Relaxed structures: P63/mmc InGaO3(10-12) on P21/c Ba3As14(001)

2 cells of InGaO3(10-12) on 1 of Ba3As14(001), with [1-210] along [100]; the film is strained by +3.5% and +2.6% in the plane and −2.7% along its normal. The learned potential PET-MAD placed the film on the substrate, for up to three pairs of terminations. DFT then relaxed up to 6 Å on each side of the interface, with the rest of the substrate held and the rest of the film rigid, and the same atoms of each slab alone.

The strained slab of P63/mmc InGaO3(10-12) alone (28 Ga, 28 In and 84 O atoms), relaxed in r2SCAN+rVV10:
140
Lattice="6.8782 0 0 0 13.6813 0 0 0 30.72" pbc="T T F"
O 2.368 9.758 6.509
O 5.808 9.758 6.509
O 2.806 5.58 7.005
O 6.245 5.581 7.004
O 1.013 0.846 7.383
O 4.453 0.846 7.383
In 0.671 9.421 7.472
In 4.11 9.421 7.471
Ga 1.086 5.366 7.583
Ga 4.526 5.366 7.583
In 2.748 2.047 7.966
In 6.188 2.048 7.966
O 1.059 3.494 8.138
O 4.497 3.495 8.138
Ga 1.005 12.981 8.423
Ga 4.444 12.981 8.423
O 0.969 11.221 8.925
O 4.407 11.221 8.925
O 2.887 8.725 9.104
O 6.326 8.725 9.105
O 2.722 13.47 9.112
O 6.161 13.471 9.112
O 1.088 6.471 9.155
O 4.527 6.471 9.155
Ga 2.805 6.952 9.868
Ga 6.244 6.952 9.868
O 2.765 2.284 10.094
O 6.204 2.284 10.094
In 1.052 3.697 10.349
In 4.491 3.697 10.349
In 2.725 10.446 10.286
In 6.164 10.446 10.285
O 2.782 5.039 10.69
O 6.221 5.039 10.69
Ga 2.75 0.453 10.875
Ga 6.189 0.453 10.874
O 1.032 0.813 11.59
O 4.471 0.813 11.589
O 1.03 9.972 11.578
O 4.47 9.972 11.578
O 2.753 12.299 11.561
O 6.193 12.299 11.561
O 2.756 7.755 11.659
O 6.195 7.755 11.659
O 1.038 3.542 12.493
O 4.477 3.542 12.493
Ga 1.037 8.136 12.459
Ga 4.476 8.136 12.459
In 2.759 4.911 12.86
In 6.198 4.911 12.86
In 1.04 11.752 12.854
In 4.48 11.752 12.854
Ga 1.039 1.69 13.248
Ga 4.478 1.69 13.248
O 1.04 6.289 13.224
O 4.479 6.289 13.224
O 2.758 2.101 14.057
O 6.197 2.101 14.057
O 1.04 13.563 14.085
O 4.479 13.563 14.085
O 1.037 8.996 14.176
O 4.476 8.996 14.176
O 2.76 11.217 14.152
O 6.199 11.217 14.152
O 2.757 4.816 15.018
O 6.196 4.816 15.018
Ga 2.757 9.41 14.984
Ga 6.196 9.41 14.984
In 1.039 6.185 15.385
In 4.478 6.185 15.385
In 2.76 13.026 15.38
In 6.199 13.026 15.38
O 2.76 7.562 15.75
O 6.199 7.562 15.75
Ga 2.758 2.963 15.774
Ga 6.197 2.963 15.774
O 2.76 1.156 16.611
O 6.199 1.156 16.611
O 1.038 3.375 16.583
O 4.478 3.375 16.583
O 2.756 10.27 16.701
O 6.196 10.27 16.701
O 1.041 12.491 16.677
O 4.48 12.491 16.677
O 1.038 6.09 17.544
O 4.477 6.09 17.544
Ga 1.037 10.683 17.51
Ga 4.476 10.683 17.51
In 1.04 0.619 17.905
In 4.48 0.619 17.905
In 2.759 7.458 17.911
In 6.198 7.458 17.911
Ga 1.039 4.237 18.299
Ga 4.478 4.237 18.299
O 1.04 8.836 18.275
O 4.479 8.836 18.275
O 2.757 4.617 19.108
O 6.196 4.617 19.108
O 2.758 0.08 19.205
O 6.197 0.08 19.205
O 1.037 2.398 19.191
O 4.476 2.398 19.191
O 1.037 11.564 19.172
O 4.476 11.564 19.172
Ga 2.756 11.927 19.886
Ga 6.195 11.927 19.886
O 2.761 7.338 20.081
O 6.2 7.338 20.081
In 1.04 8.691 20.412
In 4.479 8.691 20.412
In 2.753 1.923 20.471
In 6.192 1.923 20.471
O 2.759 10.095 20.665
O 6.198 10.095 20.665
Ga 2.764 5.429 20.888
Ga 6.204 5.429 20.888
O 1.045 5.883 21.617
O 4.484 5.883 21.617
O 2.772 3.639 21.693
O 6.211 3.639 21.693
O 2.753 12.579 21.661
O 6.192 12.579 21.661
O 1.028 1.165 21.833
O 4.467 1.165 21.833
Ga 1.034 13.086 22.351
Ga 4.474 13.086 22.351
O 1.04 8.888 22.622
O 4.479 8.888 22.622
In 2.756 10.339 22.79
In 6.195 10.339 22.79
In 0.986 3.047 23.202
In 4.425 3.047 23.202
Ga 1.044 7.006 23.181
Ga 4.483 7.006 23.181
O 1.034 11.537 23.402
O 4.474 11.537 23.402
O 2.763 6.788 23.753
O 6.202 6.788 23.753
O 2.699 2.691 24.216
O 6.138 2.691 24.216
